Relaxed crystal structures

ZrTaNi6 (P-6m2), relaxed in r2SCAN:
{"group": "P-6m2", "cell": {"a": 5.167, "c": 4.278}, "sites": [["Zr", "1a", 0, 0, 0], ["Ta", "1d", "1/3", "2/3", 0.5], ["Ni", "3j", 0.5044, 0.4956, 0], ["Ni", "3k", 0.8238, 0.1762, 0.5]]}

Ni6GaAs (Fm-3m), relaxed in r2SCAN:
{"group": "Fm-3m", "cell": {"a": 7.077}, "sites": [["Ga", "4a", 0, 0, 0], ["As", "4b", 0.5, 0.5, 0.5], ["Ni", "24d", 0, 0.25, 0.25]]}

TaNi6In (P4/mmm), relaxed in r2SCAN:
{"group": "P4/mmm", "cell": {"a": 3.661, "c": 7.322}, "sites": [["Ta", "1a", 0, 0, 0], ["Ni", "1c", 0.5, 0.5, 0], ["Ni", "1d", 0.5, 0.5, 0.5], ["Ni", "4i", 0, 0.5, 0.2402], ["In", "1b", 0, 0, 0.5]]}

TaNi6In (P63/mmc), relaxed in r2SCAN:
{"group": "P6_3/mmc", "cell": {"a": 5.177, "c": 8.435}, "sites": [["In", "2a", 0, 0, 0], ["Ta", "2c", "1/3", "2/3", 0.25], ["Ni", "6g", 0.5, 0, 0], ["Ni", "6h", 0.8232, 0.6464, 0.25]]}

HfTiNi6 (P63/mmc), relaxed in r2SCAN:
{"group": "P6_3/mmc", "cell": {"a": 5.141, "c": 8.386}, "sites": [["Hf", "2c", "1/3", "2/3", 0.25], ["Ti", "2a", 0, 0, 0], ["Ni", "6g", 0.5, 0, 0], ["Ni", "6h", 0.8274, 0.6548, 0.25]]}

TiMoNi6 (Pmm2), relaxed in r2SCAN:
{"group": "Pmm2", "cell": {"a": 4.146, "b": 4.997, "c": 4.437}, "sites": [["Ti", "1a", 0, 0, 0], ["Mo", "1d", 0.5, 0.5, 0.3056], ["Ni", "1b", 0, 0.5, 0.9815], ["Ni", "1c", 0.5, 0, 0.3344], ["Ni", "2g", 0, 0.2512, 0.492], ["Ni", "2h", 0.5, 0.2525, 0.813]]}
